Relaxed structures from a DFT study of these cases:
- a 2-atom Ti cluster on bare tetragonal W2N(001), of the β-Mo2N type
- a single Ti adatom on bare tetragonal W2N(001), of the β-Mo2N type
- a 3-atom Ti cluster on bare tetragonal W2N(001), of the β-Mo2N type
- a 4-atom Ti cluster on bare tetragonal W2N(001), of the β-Mo2N type
- a 5-atom Ti cluster on bare tetragonal W2N(001), of the β-Mo2N type
- a 6-atom Ti cluster on bare tetragonal W2N(001), of the β-Mo2N type

They can include metastable forms and reference structures, such as a clean host or a free molecule. Learned potentials proposed many of the starting structures, and made any amorphous part.

A slab (N32Ti6W64), relaxed in PBEsol with the first 48 atoms held:
102
Lattice="12.1025 0 0 0 12.1025 0 0 0 24.8" pbc="T T F"
W 3.026 0 2
W 9.077 0 2
W 0 3.026 2
W 6.051 3.026 2
W 3.026 6.051 2
W 9.077 6.051 2
W 0 9.077 2
W 6.051 9.077 2
N 4.538 1.513 2.143
N 10.59 1.513 2.143
N 1.513 4.538 2.143
N 7.564 4.538 2.143
N 4.538 7.564 2.143
N 10.59 7.564 2.143
N 1.513 10.59 2.143
N 7.564 10.59 2.143
W 0 0 2.286
W 6.051 0 2.286
W 3.026 3.026 2.286
W 9.077 3.026 2.286
W 0 6.051 2.286
W 6.051 6.051 2.286
W 3.026 9.077 2.286
W 9.077 9.077 2.286
W 1.513 1.513 3.96
W 7.564 1.513 3.96
W 4.538 4.538 3.96
W 10.59 4.538 3.96
W 1.513 7.564 3.96
W 7.564 7.564 3.96
W 4.538 10.59 3.96
W 10.59 10.59 3.96
N 3.026 0 4.103
N 9.077 0 4.103
N 0 3.026 4.103
N 6.051 3.026 4.103
N 3.026 6.051 4.103
N 9.077 6.051 4.103
N 0 9.077 4.103
N 6.051 9.077 4.103
W 4.538 1.513 4.246
W 10.59 1.513 4.246
W 1.513 4.538 4.246
W 7.564 4.538 4.246
W 4.538 7.564 4.246
W 10.59 7.564 4.246
W 1.513 10.59 4.246
W 7.564 10.59 4.246
W 12.06 0.028 5.926
W 9.086 9.091 5.974
W 6.042 0.036 6.111
N 1.502 1.493 6.071
N 7.552 1.519 6.05
W 3.017 3.017 6.136
W 9.032 3.036 6.081
N 4.538 4.537 6.065
N 10.591 4.533 6.054
W 0.032 6.044 6.124
W 6.068 6.053 6.133
N 1.524 7.557 6.067
N 7.581 7.576 6.076
W 3.021 9.065 6.072
N 4.536 10.58 6.068
N 10.601 10.591 6.068
W 3.12 0.072 6.301
W 6.053 3.037 6.328
W 0.067 3.071 6.306
W 3.027 6.033 6.331
W 9.018 5.989 6.309
W 6.004 9.029 6.311
W 12.073 9.012 6.314
W 9.082 12.098 6.32
N 0.041 0.023 7.972
W 4.54 1.514 8.004
W 10.598 1.523 8.046
W 1.525 4.518 7.997
W 7.588 4.525 7.996
W 10.613 4.526 8.041
W 4.575 7.538 7.992
W 10.547 7.554 8.042
N 9.039 9.031 7.997
W 1.509 10.614 7.979
W 7.628 1.448 8.091
W 1.622 1.592 8.106
W 4.547 4.542 8.057
W 1.417 7.535 8.127
W 7.446 7.46 8.107
W 7.558 10.572 8.05
W 4.582 10.666 8.1
N 3.11 8.981 8.158
W 10.602 10.586 8.196
N 6.027 0.057 8.319
N 9.057 3.07 8.262
N 0.012 5.962 8.332
N 3.076 3.068 8.395
N 6.032 5.971 8.409
Ti 9.094 0.015 9.837
Ti 12.059 9.039 9.752
Ti 2.67 9.673 9.947
Ti 0.055 0.134 9.967
Ti 8.917 9.043 9.97
Ti 10.588 10.657 10.992

A slab (N32Ti6W64), relaxed in PBEsol with the first 48 atoms held:
102
Lattice="12.1025 0 0 0 12.1025 0 0 0 24.8" pbc="T T F"
W 3.026 0 2
W 9.077 0 2
W 0 3.026 2
W 6.051 3.026 2
W 3.026 6.051 2
W 9.077 6.051 2
W 0 9.077 2
W 6.051 9.077 2
N 4.538 1.513 2.143
N 10.59 1.513 2.143
N 1.513 4.538 2.143
N 7.564 4.538 2.143
N 4.538 7.564 2.143
N 10.59 7.564 2.143
N 1.513 10.59 2.143
N 7.564 10.59 2.143
W 0 0 2.286
W 6.051 0 2.286
W 3.026 3.026 2.286
W 9.077 3.026 2.286
W 0 6.051 2.286
W 6.051 6.051 2.286
W 3.026 9.077 2.286
W 9.077 9.077 2.286
W 1.513 1.513 3.96
W 7.564 1.513 3.96
W 4.538 4.538 3.96
W 10.59 4.538 3.96
W 1.513 7.564 3.96
W 7.564 7.564 3.96
W 4.538 10.59 3.96
W 10.59 10.59 3.96
N 3.026 0 4.103
N 9.077 0 4.103
N 0 3.026 4.103
N 6.051 3.026 4.103
N 3.026 6.051 4.103
N 9.077 6.051 4.103
N 0 9.077 4.103
N 6.051 9.077 4.103
W 4.538 1.513 4.246
W 10.59 1.513 4.246
W 1.513 4.538 4.246
W 7.564 4.538 4.246
W 4.538 7.564 4.246
W 10.59 7.564 4.246
W 1.513 10.59 4.246
W 7.564 10.59 4.246
W 9.051 3.048 5.981
W 9.088 9.08 5.977
W 0.025 12.082 5.951
W 6.046 0.024 6.116
N 1.5 1.518 6.066
N 7.577 1.511 6.071
W 3.019 3.015 6.128
N 4.541 4.54 6.056
N 10.592 4.528 6.069
W 0.004 6.043 6.112
W 6.049 6.069 6.111
N 1.517 7.556 6.054
N 7.573 7.58 6.075
W 3.04 9.054 6.091
N 4.548 10.587 6.052
N 10.587 10.607 6.085
W 3.051 0.035 6.306
W 6.024 2.991 6.313
W 0.077 3.117 6.343
W 9.05 6.031 6.305
W 3.049 6.076 6.322
W 5.99 9.006 6.321
W 12.094 9.093 6.299
W 9.023 12.045 6.351
N 0.044 0.005 7.975
W 4.518 1.518 7.994
N 9.057 3.044 7.999
W 4.57 4.525 8.049
W 7.549 4.529 8.022
W 1.472 7.626 8.044
W 4.52 7.567 7.997
W 10.568 7.562 8.023
N 9.01 9.029 7.977
W 1.551 10.583 8.003
W 4.5 10.599 8.041
W 7.463 1.401 8.128
W 10.589 1.524 8.113
W 1.587 1.596 8.137
W 1.499 4.534 8.058
W 10.664 4.649 8.127
W 7.494 7.416 8.108
W 7.558 10.551 8.067
W 10.624 10.541 8.194
N 3.096 3.065 8.349
N 0.045 6.13 8.333
N 3.043 9.054 8.321
N 5.942 12.079 8.338
N 5.984 6.026 8.391
Ti 9.104 12.062 9.725
Ti 0.008 3.023 9.85
Ti 9.021 3.093 9.937
Ti 9.179 9.038 9.89
Ti 0.124 12.041 9.936
Ti 10.639 1.533 10.956

A slab (N32Ti6W64, net moment 2 μB), relaxed in PBEsol with the first 48 atoms held:
102
Lattice="12.1025 0 0 0 12.1025 0 0 0 24.8" pbc="T T F"
W 3.026 0 2
W 9.077 0 2
W 0 3.026 2
W 6.051 3.026 2
W 3.026 6.051 2
W 9.077 6.051 2
W 0 9.077 2
W 6.051 9.077 2
N 4.538 1.513 2.143
N 10.59 1.513 2.143
N 1.513 4.538 2.143
N 7.564 4.538 2.143
N 4.538 7.564 2.143
N 10.59 7.564 2.143
N 1.513 10.59 2.143
N 7.564 10.59 2.143
W 0 0 2.286
W 6.051 0 2.286
W 3.026 3.026 2.286
W 9.077 3.026 2.286
W 0 6.051 2.286
W 6.051 6.051 2.286
W 3.026 9.077 2.286
W 9.077 9.077 2.286
W 1.513 1.513 3.96
W 7.564 1.513 3.96
W 4.538 4.538 3.96
W 10.59 4.538 3.96
W 1.513 7.564 3.96
W 7.564 7.564 3.96
W 4.538 10.59 3.96
W 10.59 10.59 3.96
N 3.026 0 4.103
N 9.077 0 4.103
N 0 3.026 4.103
N 6.051 3.026 4.103
N 3.026 6.051 4.103
N 9.077 6.051 4.103
N 0 9.077 4.103
N 6.051 9.077 4.103
W 4.538 1.513 4.246
W 10.59 1.513 4.246
W 1.513 4.538 4.246
W 7.564 4.538 4.246
W 4.538 7.564 4.246
W 10.59 7.564 4.246
W 1.513 10.59 4.246
W 7.564 10.59 4.246
W 9.032 3.068 5.92
W 6.053 0.008 5.952
N 7.574 1.506 6.038
N 1.509 7.565 6.05
N 7.565 7.561 6.046
N 1.506 1.494 6.079
W 3.026 3.079 6.085
N 4.536 4.547 6.054
N 10.587 4.511 6.065
W 12.087 6.038 6.114
W 5.998 6.075 6.077
W 3.06 9.06 6.105
W 9.085 9.052 6.095
N 4.563 10.592 6.07
N 10.617 10.594 6.071
W 6.065 3.031 6.312
W 0.111 3.089 6.34
W 3.044 6.078 6.313
W 9.133 6.088 6.299
W 5.998 9.018 6.308
W 12.048 9.028 6.315
W 9.053 12.035 6.312
W 0.037 12.061 6.314
W 3.018 12.085 6.302
N 9.098 3.098 7.942
W 1.51 10.541 7.914
W 4.596 1.511 8.043
W 10.557 1.55 7.959
W 7.543 4.559 8.048
W 7.568 7.522 8.034
W 10.583 7.539 7.995
W 1.544 7.556 8.04
W 4.533 7.557 7.995
N 6.013 12.046 7.96
W 7.587 1.505 8.132
W 1.503 4.527 8.054
W 4.645 4.503 8.09
W 10.708 4.615 8.137
W 10.399 10.447 8.105
W 4.428 10.475 8.105
W 7.522 10.586 8.081
W 1.708 1.596 8.153
N 3.098 3.126 8.27
N 0.045 6.135 8.337
N 6.022 6.111 8.278
N 9.016 8.941 8.354
N 2.999 9.008 8.397
Ti 0.019 12.012 9.521
Ti 9.097 0.165 9.691
Ti 12.047 2.832 9.789
Ti 6.177 2.863 9.755
Ti 9.038 3.218 9.896
Ti 6.012 12.008 9.904
N 1.075 1.388 10.066

A slab (N32Ti6W64), relaxed in r2SCAN+rVV10 with the first 48 atoms held:
102
Lattice="12.1025 0 0 0 12.1025 0 0 0 24.8" pbc="T T F"
W 3.026 0 2
W 9.077 0 2
W 0 3.026 2
W 6.051 3.026 2
W 3.026 6.051 2
W 9.077 6.051 2
W 0 9.077 2
W 6.051 9.077 2
N 4.538 1.513 2.143
N 10.59 1.513 2.143
N 1.513 4.538 2.143
N 7.564 4.538 2.143
N 4.538 7.564 2.143
N 10.59 7.564 2.143
N 1.513 10.59 2.143
N 7.564 10.59 2.143
W 0 0 2.286
W 6.051 0 2.286
W 3.026 3.026 2.286
W 9.077 3.026 2.286
W 0 6.051 2.286
W 6.051 6.051 2.286
W 3.026 9.077 2.286
W 9.077 9.077 2.286
W 1.513 1.513 3.96
W 7.564 1.513 3.96
W 4.538 4.538 3.96
W 10.59 4.538 3.96
W 1.513 7.564 3.96
W 7.564 7.564 3.96
W 4.538 10.59 3.96
W 10.59 10.59 3.96
N 3.026 0 4.103
N 9.077 0 4.103
N 0 3.026 4.103
N 6.051 3.026 4.103
N 3.026 6.051 4.103
N 9.077 6.051 4.103
N 0 9.077 4.103
N 6.051 9.077 4.103
W 4.538 1.513 4.246
W 10.59 1.513 4.246
W 1.513 4.538 4.246
W 7.564 4.538 4.246
W 4.538 7.564 4.246
W 10.59 7.564 4.246
W 1.513 10.59 4.246
W 7.564 10.59 4.246
W 12.068 0.035 5.894
W 3.056 9.043 5.923
W 9.088 9.088 5.964
W 6.036 0.042 6.093
N 1.5 1.494 6.084
N 7.547 1.526 6.053
W 3.003 3.019 6.129
W 9.011 3.05 6.064
N 4.537 4.544 6.059
N 10.584 4.538 6.051
W 0.024 6.048 6.117
W 6.086 6.045 6.105
N 1.53 7.567 6.085
N 7.594 7.578 6.08
N 4.525 10.588 6.08
N 10.602 10.594 6.063
W 3.14 0.1 6.344
W 0.071 3.09 6.328
W 6.066 3.06 6.347
W 2.976 6.008 6.341
W 9.008 5.989 6.338
W 6.024 9.045 6.321
W 12.039 8.985 6.338
W 9.068 12.098 6.344
N 0.024 0.062 7.927
N 3.029 9.03 7.948
W 10.558 1.539 8.047
W 1.522 4.53 8.02
W 7.57 4.536 8.007
W 10.615 4.523 8.046
W 4.53 7.549 8.022
N 9.043 9.01 7.984
W 1.533 10.588 8.035
W 7.653 1.432 8.12
W 4.524 1.491 8.078
W 4.542 4.559 8.054
W 7.403 7.471 8.125
W 10.58 7.568 8.091
W 7.583 10.582 8.057
W 1.653 1.58 8.167
W 1.361 7.498 8.161
W 10.627 10.586 8.182
W 4.622 10.665 8.151
N 6.074 0.05 8.304
N 9.04 3.087 8.26
N 3.072 3.114 8.392
N 6.007 5.982 8.429
N 12.08 5.953 8.385
Ti 0.045 9.374 9.847
Ti 12.052 0.178 9.914
Ti 3.053 9.019 9.891
Ti 8.998 9.078 9.935
Ti 2.794 11.802 9.929
Ti 9.223 11.926 9.888

A slab (N32Ti6W64, net moment 1.9 μB), relaxed in RPBE with the first 48 atoms held:
102
Lattice="12.1025 0 0 0 12.1025 0 0 0 24.8" pbc="T T F"
W 3.026 0 2
W 9.077 0 2
W 0 3.026 2
W 6.051 3.026 2
W 3.026 6.051 2
W 9.077 6.051 2
W 0 9.077 2
W 6.051 9.077 2
N 4.538 1.513 2.143
N 10.59 1.513 2.143
N 1.513 4.538 2.143
N 7.564 4.538 2.143
N 4.538 7.564 2.143
N 10.59 7.564 2.143
N 1.513 10.59 2.143
N 7.564 10.59 2.143
W 0 0 2.286
W 6.051 0 2.286
W 3.026 3.026 2.286
W 9.077 3.026 2.286
W 0 6.051 2.286
W 6.051 6.051 2.286
W 3.026 9.077 2.286
W 9.077 9.077 2.286
W 1.513 1.513 3.96
W 7.564 1.513 3.96
W 4.538 4.538 3.96
W 10.59 4.538 3.96
W 1.513 7.564 3.96
W 7.564 7.564 3.96
W 4.538 10.59 3.96
W 10.59 10.59 3.96
N 3.026 0 4.103
N 9.077 0 4.103
N 0 3.026 4.103
N 6.051 3.026 4.103
N 3.026 6.051 4.103
N 9.077 6.051 4.103
N 0 9.077 4.103
N 6.051 9.077 4.103
W 4.538 1.513 4.246
W 10.59 1.513 4.246
W 1.513 4.538 4.246
W 7.564 4.538 4.246
W 4.538 7.564 4.246
W 10.59 7.564 4.246
W 1.513 10.59 4.246
W 7.564 10.59 4.246
W 12.069 0.038 5.962
W 3.054 9.043 6.003
N 1.499 1.5 6.139
N 7.55 1.521 6.116
N 4.53 4.543 6.12
N 10.585 4.539 6.11
N 1.524 7.565 6.137
N 7.581 7.577 6.136
W 9.085 9.086 6.06
N 4.531 10.589 6.14
N 10.595 10.6 6.115
W 6.035 0.042 6.188
W 3.01 3.016 6.219
W 9.019 3.045 6.156
W 0.013 6.054 6.194
W 6.068 6.056 6.179
W 3.127 0.088 6.384
W 6.052 3.05 6.414
W 0.057 3.078 6.399
W 2.979 6.015 6.412
W 9.02 6.002 6.396
W 12.045 9.002 6.379
W 6.023 9.057 6.393
W 9.068 12.1 6.412
N 0.021 0.066 8.028
W 1.514 4.53 8.118
W 7.563 4.54 8.104
W 10.599 4.537 8.139
W 4.54 7.539 8.113
N 3.033 9.03 8.061
N 9.041 9.02 8.106
W 1.523 10.596 8.136
W 7.63 1.45 8.209
W 4.516 1.497 8.159
W 10.548 1.534 8.152
W 4.553 4.555 8.151
W 7.431 7.468 8.216
W 10.591 7.58 8.2
W 7.577 10.58 8.175
W 1.662 1.553 8.266
W 1.365 7.529 8.253
W 10.641 10.582 8.275
W 4.572 10.684 8.258
N 9.036 3.092 8.413
N 6.055 0.053 8.452
N 3.075 3.11 8.534
N 12.084 5.963 8.518
N 6.019 5.987 8.582
Ti 3.065 8.978 10.037
Ti 9.234 11.915 10.005
Ti 12.07 0.227 10.058
Ti 9.02 9.054 10.087
Ti 0.14 9.476 10.065
Ti 2.614 11.642 10.184

A slab (N32Ti6W64, net moment 0.8 μB), relaxed in r2SCAN+rVV10 with the first 48 atoms held:
102
Lattice="12.1025 0 0 0 12.1025 0 0 0 24.8" pbc="T T F"
W 3.026 0 2
W 9.077 0 2
W 0 3.026 2
W 6.051 3.026 2
W 3.026 6.051 2
W 9.077 6.051 2
W 0 9.077 2
W 6.051 9.077 2
N 4.538 1.513 2.143
N 10.59 1.513 2.143
N 1.513 4.538 2.143
N 7.564 4.538 2.143
N 4.538 7.564 2.143
N 10.59 7.564 2.143
N 1.513 10.59 2.143
N 7.564 10.59 2.143
W 0 0 2.286
W 6.051 0 2.286
W 3.026 3.026 2.286
W 9.077 3.026 2.286
W 0 6.051 2.286
W 6.051 6.051 2.286
W 3.026 9.077 2.286
W 9.077 9.077 2.286
W 1.513 1.513 3.96
W 7.564 1.513 3.96
W 4.538 4.538 3.96
W 10.59 4.538 3.96
W 1.513 7.564 3.96
W 7.564 7.564 3.96
W 4.538 10.59 3.96
W 10.59 10.59 3.96
N 3.026 0 4.103
N 9.077 0 4.103
N 0 3.026 4.103
N 6.051 3.026 4.103
N 3.026 6.051 4.103
N 9.077 6.051 4.103
N 0 9.077 4.103
N 6.051 9.077 4.103
W 4.538 1.513 4.246
W 10.59 1.513 4.246
W 1.513 4.538 4.246
W 7.564 4.538 4.246
W 4.538 7.564 4.246
W 10.59 7.564 4.246
W 1.513 10.59 4.246
W 7.564 10.59 4.246
W 0.025 12.074 5.931
W 9.044 3.056 5.957
W 9.095 9.082 5.956
W 6.047 0.033 6.116
N 1.491 1.512 6.076
N 7.581 1.519 6.082
W 3.018 3.002 6.131
N 4.536 4.541 6.058
N 10.59 4.518 6.075
W 12.096 6.041 6.108
W 6.048 6.074 6.103
N 1.518 7.547 6.055
N 7.577 7.59 6.078
W 3.044 9.047 6.086
N 4.55 10.587 6.055
N 10.587 10.609 6.105
W 3.063 0.043 6.32
W 6.017 2.99 6.328
W 9.047 6.037 6.319
W 3.067 6.094 6.341
W 5.975 8.991 6.342
W 12.091 9.088 6.314
W 0.097 3.134 6.373
W 9 12.026 6.383
N 0.045 0.004 7.96
W 4.519 1.52 8.004
N 9.058 3.037 7.983
W 7.548 4.526 8.034
W 1.462 7.647 8.05
W 4.522 7.566 8.009
W 10.562 7.553 8.031
N 9.01 9.033 7.963
W 1.558 10.581 8.007
W 4.492 10.605 8.049
W 7.448 1.391 8.149
W 10.592 1.531 8.134
W 4.581 4.519 8.056
W 1.514 4.552 8.059
W 10.665 4.667 8.141
W 7.492 7.404 8.126
W 7.55 10.544 8.061
W 1.597 1.604 8.156
W 10.625 10.533 8.235
N 3.049 9.051 8.342
N 3.104 3.072 8.38
N 5.981 6.021 8.418
N 0.056 6.14 8.358
N 5.931 12.073 8.366
Ti 12.063 2.997 9.832
Ti 9.131 12.062 9.756
Ti 9 3.115 9.934
Ti 9.133 9.001 9.894
Ti 0.139 12.015 9.937
Ti 10.61 1.487 11.17

A slab (N32Ti6W64, net moment 0.7 μB), relaxed in RPBE with the first 48 atoms held:
102
Lattice="12.1025 0 0 0 12.1025 0 0 0 24.8" pbc="T T F"
W 3.026 0 2
W 9.077 0 2
W 0 3.026 2
W 6.051 3.026 2
W 3.026 6.051 2
W 9.077 6.051 2
W 0 9.077 2
W 6.051 9.077 2
N 4.538 1.513 2.143
N 10.59 1.513 2.143
N 1.513 4.538 2.143
N 7.564 4.538 2.143
N 4.538 7.564 2.143
N 10.59 7.564 2.143
N 1.513 10.59 2.143
N 7.564 10.59 2.143
W 0 0 2.286
W 6.051 0 2.286
W 3.026 3.026 2.286
W 9.077 3.026 2.286
W 0 6.051 2.286
W 6.051 6.051 2.286
W 3.026 9.077 2.286
W 9.077 9.077 2.286
W 1.513 1.513 3.96
W 7.564 1.513 3.96
W 4.538 4.538 3.96
W 10.59 4.538 3.96
W 1.513 7.564 3.96
W 7.564 7.564 3.96
W 4.538 10.59 3.96
W 10.59 10.59 3.96
N 3.026 0 4.103
N 9.077 0 4.103
N 0 3.026 4.103
N 6.051 3.026 4.103
N 3.026 6.051 4.103
N 9.077 6.051 4.103
N 0 9.077 4.103
N 6.051 9.077 4.103
W 4.538 1.513 4.246
W 10.59 1.513 4.246
W 1.513 4.538 4.246
W 7.564 4.538 4.246
W 4.538 7.564 4.246
W 10.59 7.564 4.246
W 1.513 10.59 4.246
W 7.564 10.59 4.246
W 9.089 9.081 6.048
W 0.023 12.084 6.023
N 1.498 1.516 6.125
N 7.577 1.513 6.132
W 9.052 3.045 6.061
N 4.538 4.538 6.116
N 10.589 4.526 6.128
N 1.514 7.554 6.111
N 7.572 7.581 6.132
N 4.546 10.591 6.11
W 6.052 0.025 6.19
W 3.018 3.011 6.208
W 12.1 6.041 6.185
W 6.054 6.063 6.17
W 3.035 9.059 6.155
N 10.59 10.606 6.152
W 3.053 0.033 6.388
W 6.025 2.998 6.396
W 0.076 3.112 6.431
W 9.052 6.035 6.387
W 3.054 6.079 6.401
W 5.99 9.008 6.399
W 12.096 9.09 6.382
W 9.027 12.049 6.448
N 0.046 0.005 8.086
W 4.521 1.518 8.101
N 9.056 3.045 8.118
W 4.569 4.534 8.149
W 7.543 4.538 8.136
W 1.485 7.621 8.14
W 4.524 7.565 8.104
W 10.567 7.556 8.132
N 9.015 9.031 8.082
W 1.555 10.578 8.114
W 4.505 10.594 8.138
W 7.471 1.401 8.239
W 1.58 1.602 8.25
W 1.505 4.538 8.161
W 10.672 4.639 8.236
W 7.487 7.421 8.215
W 7.554 10.553 8.169
W 10.596 1.528 8.275
W 10.617 10.547 8.319
N 3.101 3.068 8.508
N 0.052 6.131 8.488
N 3.05 9.052 8.485
N 5.942 12.077 8.493
N 5.98 6.03 8.569
Ti 9.104 12.063 9.939
Ti 9.157 9.023 10.039
Ti 0.008 3.016 10.055
Ti 9 3.124 10.099
Ti 0.144 12.003 10.098
Ti 10.637 1.527 11.273
